Relaxed structures: β-Ga2O3/β-In0.5Ga1.5O3 on β-AlIn0.5Ga0.5O3(010)

Each layer is strained to the substrate's lattice, and an alloy is one ordered cell. In a superlattice, the layers' middles were held while the interfaces relaxed.

Bulk beta-In0.5Ga1.5O3, strained in its (010) plane (In0.5Ga1.5O3), relaxed in r2SCAN:
{"group": "P2/m", "cell": {"a": 5.819, "b": 3.175, "c": 12.395, "beta": 102.96}, "sites": [["Ga", "2m", 0.2116, 0, 0.9152], ["Ga", "2n", 0.2026, 0.5, 0.406], ["Ga", "2n", 0.2977, 0.5, 0.1505], ["In", "2m", 0.323, 0, 0.6625], ["O", "2m", 0.1016, 0, 0.156], ["O", "2m", 0.2533, 0, 0.4852], ["O", "2m", 0.4546, 0, 0.8404], ["O", "2n", 0.0974, 0.5, 0.6716], ["O", "2n", 0.2505, 0.5, 0.9935], ["O", "2n", 0.4151, 0.5, 0.3162]]}

A superlattice of the two layers (49 Ga, 7 In and 84 O atoms), relaxed in r2SCAN:
140
Lattice="5.819 0 0 -2.7792 12.0794 0 0 0 21.6886" pbc="T T T"
Ga 3.011 4.08 0.008
In -0.003 7.977 0.001
O 4.333 0.067 1.483
Ga 1.393 1.897 1.479
O 1.62 3.911 1.495
O 4.227 4.052 1.515
Ga 0.034 4.901 1.504
Ga 2.971 7.075 1.521
Ga 1.685 10.21 1.488
O -1.27 12.046 1.491
O -1.293 8.024 1.64
O 1.463 8.171 1.587
Ga 4.388 1.083 3.014
O 0.183 1.97 3.007
O 2.806 2.092 3.022
Ga 3.027 4.098 3.034
O 0.106 5.984 2.998
O 2.901 6.044 3.035
O 0.242 9.991 3.015
O 2.862 10.155 3.018
Ga -1.328 11.005 3.011
Ga 0.014 7.962 3.054
O 4.316 0.037 4.532
Ga 1.397 1.917 4.532
O 1.623 3.94 4.532
O 4.252 4.071 4.532
Ga 0.048 4.956 4.532
Ga 2.992 7.123 4.532
O -1.212 8.008 4.532
O 1.416 8.14 4.532
Ga 1.643 10.162 4.532
O -1.276 12.042 4.532
Ga 4.382 1.083 6.043
O 0.177 1.968 6.043
O 2.806 2.1 6.043
Ga 3.033 4.123 6.043
O 0.113 6.003 6.043
O 2.926 6.077 6.043
Ga 0.007 7.957 6.043
O 0.234 9.979 6.043
O 2.863 10.111 6.043
Ga -1.342 10.996 6.043
O 4.259 4.076 7.535
O -1.218 8.004 7.536
O 1.422 8.143 7.55
O 4.316 0.046 7.56
Ga 1.392 1.898 7.563
O 1.619 3.936 7.55
Ga 0.05 4.968 7.563
Ga 2.991 7.11 7.564
Ga 1.648 10.181 7.564
O -1.275 12.034 7.56
Ga 3.023 4.09 9.022
Ga 0.018 7.99 9.022
Ga 4.376 1.078 9.087
O 0.183 1.931 9.083
O 2.799 2.078 9.065
O 0.125 6.021 9.08
O 2.914 6.058 9.081
O 0.242 10.002 9.065
O 2.858 10.151 9.084
Ga -1.334 11.003 9.087
O 1.583 3.883 10.513
O 4.297 4.023 10.46
O -1.256 8.055 10.461
O 1.457 8.197 10.512
O 4.331 0.058 10.62
Ga 1.359 1.869 10.626
Ga 0.052 4.928 10.562
Ga 2.988 7.152 10.563
Ga 1.681 10.214 10.625
O -1.286 12.023 10.62
In 3.024 4.115 12.123
In 0.018 7.966 12.123
Ga 4.362 1.034 12.185
O 0.158 1.921 12.18
O 2.744 1.957 12.165
O 0.111 5.835 12.177
O 2.929 6.245 12.177
O 0.297 10.123 12.166
O 2.883 10.159 12.179
Ga -1.321 11.046 12.184
O 1.552 3.825 13.74
O 4.333 3.96 13.738
O -1.293 8.12 13.738
O 1.489 8.254 13.741
O 4.343 0.07 13.755
Ga 1.324 1.836 13.76
Ga 0.052 4.888 13.761
Ga 2.988 7.19 13.762
Ga 1.717 10.243 13.759
O -1.302 12.01 13.755
Ga 4.352 1.024 15.338
O 0.158 1.884 15.338
O 2.73 1.928 15.338
In 3.002 4.077 15.338
O 0.125 5.861 15.338
O 2.915 6.218 15.338
In 0.038 8.002 15.338
O 0.31 10.152 15.338
O 2.882 10.195 15.338
Ga -1.312 11.055 15.338
O 4.343 0.079 16.926
Ga 1.314 1.818 16.926
O 1.537 3.819 16.926
O 4.339 3.967 16.926
Ga 0.051 4.904 16.926
Ga 2.989 7.176 16.926
O -1.299 8.113 16.926
O 1.503 8.26 16.926
Ga 1.726 10.261 16.926
O -1.303 12 16.926
Ga 4.366 1.031 18.505
O 0.157 1.926 18.511
O 2.74 1.939 18.51
In 3.017 4.082 18.544
O 0.085 5.822 18.53
O 2.889 6.201 18.489
In 0.03 7.971 18.523
O 0.309 10.134 18.514
O 2.886 10.198 18.502
Ga -1.305 11.05 18.506
O 4.346 0.078 20.082
Ga 1.357 1.865 20.077
Ga 0.033 4.853 20.118
Ga 2.966 7.11 20.099
O -1.336 8.083 20.094
O 1.495 8.226 20.098
Ga 1.718 10.238 20.071
O -1.284 12.033 20.071
O 1.587 3.856 20.174
O 4.259 3.993 20.232
Ga 4.376 1.081 21.63
O 0.187 1.928 21.632
O 0.107 5.872 21.635
O 2.91 6.078 21.637
O 0.296 10.123 21.64
O 2.891 10.16 21.635
Ga -1.32 11.056 21.629
O 2.794 2.069 21.653
